Relaxed structures from a DFT study of rutile TiO2 with 1 Zr for Ti in 8 formula units; (001) film at +2% biaxial strain

They can include metastable forms, forms that only their symmetry keeps from distorting, and reference structures, such as a clean host or a free molecule. Many lattices were held, and may come from another functional. Learned potentials proposed many of the starting structures, and made any amorphous part.

A crystal, started in the rutile structure (16 O, 7 Ti and 1 Zr atoms), loosely relaxed in PBEsol while clamped as a (001) film:
24
Lattice="4.6944 4.6944 0 4.7597 -4.7597 0.0009 -4.7283 0.0334 -5.9025" pbc="T T T"
Ti 0.025 -0.08 -5.877
O -1.48 -1.404 -5.806
O 1.344 1.414 -5.789
Ti 2.438 -2.444 -4.491
O 3.738 0.908 -4.458
O 0.801 3.836 -4.464
O 0.836 -0.894 -4.419
O -0.988 0.94 -4.425
Ti 2.409 2.273 -4.39
O 1.377 -3.315 -3.092
O 3.248 -1.437 -3.075
Ti 4.755 -0.109 -2.992
Ti -0.009 0.083 -2.963
O 1.378 1.434 -2.939
O 3.193 3.25 -2.944
O 3.797 -3.849 -1.49
Zr 2.273 -2.379 -1.489
O 0.816 -0.872 -1.489
O 5.554 -0.912 -1.488
O 3.756 0.903 -1.492
Ti 2.483 2.245 -1.49
Ti 4.763 -4.684 -0.006
O 6.139 -3.326 -0.039
O 7.954 -1.511 -0.035

A crystal, started in the rutile structure (16 O, 7 Ti and 1 Zr atoms), relaxed in PBEsol while clamped as a (001) film:
24
Lattice="4.6944 4.6944 0 4.7597 -4.7597 0.0009 -4.731 0.0373 -5.9017" pbc="T T T"
Ti -4.61 0.022 -5.879
Ti -0.139 0.095 -5.874
O -1.425 -1.427 -5.778
O 1.395 1.396 -5.753
Ti 2.208 -2.228 -4.458
O 0.901 -0.925 -4.396
O -0.921 0.898 -4.389
O 3.792 0.88 -4.422
Ti 2.494 2.203 -4.363
O 0.85 3.822 -4.427
O 1.417 -3.321 -3.067
O 3.291 -1.446 -3.042
Ti 4.756 -0.126 -2.945
Ti 0.005 0.12 -2.936
O 1.425 1.423 -2.911
O 3.244 3.236 -2.912
O 3.858 -3.877 -1.467
Zr 2.34 -2.43 -1.459
O 5.641 -0.953 -1.478
O 0.882 -0.901 -1.455
O 3.815 0.869 -1.453
Ti 2.337 2.463 -1.462
O 6.173 -3.326 -0.011
O 7.986 -1.505 -0.009

A crystal, started in the rutile structure (Ti7ZrO16), relaxed in r2SCAN+rVV10 while clamped as a (001) film:
{"group": "C2", "cell": {"a": 13.611, "b": 6.633, "c": 6.711, "beta": 119.51}, "sites": [["O", "4c", 0.0007, 0.8781, 0.6877], ["O", "4c", 0.0013, 0.3775, 0.8088], ["O", "4c", 0.1228, 0.1856, 0.6207], ["O", "4c", 0.1229, 0.573, 0.6215], ["O", "4c", 0.1343, 0.6793, 0.1356], ["O", "4c", 0.1359, 0.0794, 0.1371], ["O", "4c", 0.2484, 0.8786, 0.9391], ["O", "4c", 0.2487, 0.8787, 0.5552], ["Ti", "2b", 0, 0.3661, 0.5], ["Ti", "4c", 0.1255, 0.8657, 0.6374], ["Ti", "4c", 0.126, 0.3813, 0.1071], ["Ti", "4c", 0.246, 0.3776, 0.7161], ["Zr", "2a", 0, 0.8842, 0]]}

A crystal, started in the rutile structure (Ti7ZrO16), relaxed in LDA while clamped as a (001) film:
{"group": "C2", "cell": {"a": 13.46, "b": 6.59, "c": 6.649, "beta": 119.54}, "sites": [["O", "4c", 0, 0.8782, 0.3127], ["O", "4c", 0.0003, 0.3773, 0.8075], ["O", "4c", 0.1226, 0.5728, 0.6218], ["O", "4c", 0.1228, 0.1838, 0.6217], ["O", "4c", 0.1348, 0.6782, 0.1354], ["O", "4c", 0.1361, 0.0792, 0.1367], ["O", "4c", 0.2486, 0.8782, 0.9411], ["O", "4c", 0.249, 0.8783, 0.5557], ["Ti", "2b", 0, 0.3705, 0.5], ["Ti", "4c", 0.1258, 0.38, 0.1093], ["Ti", "4c", 0.1259, 0.8703, 0.6366], ["Ti", "4c", 0.2455, 0.3774, 0.7194], ["Zr", "2a", 0, 0.8823, 0]]}
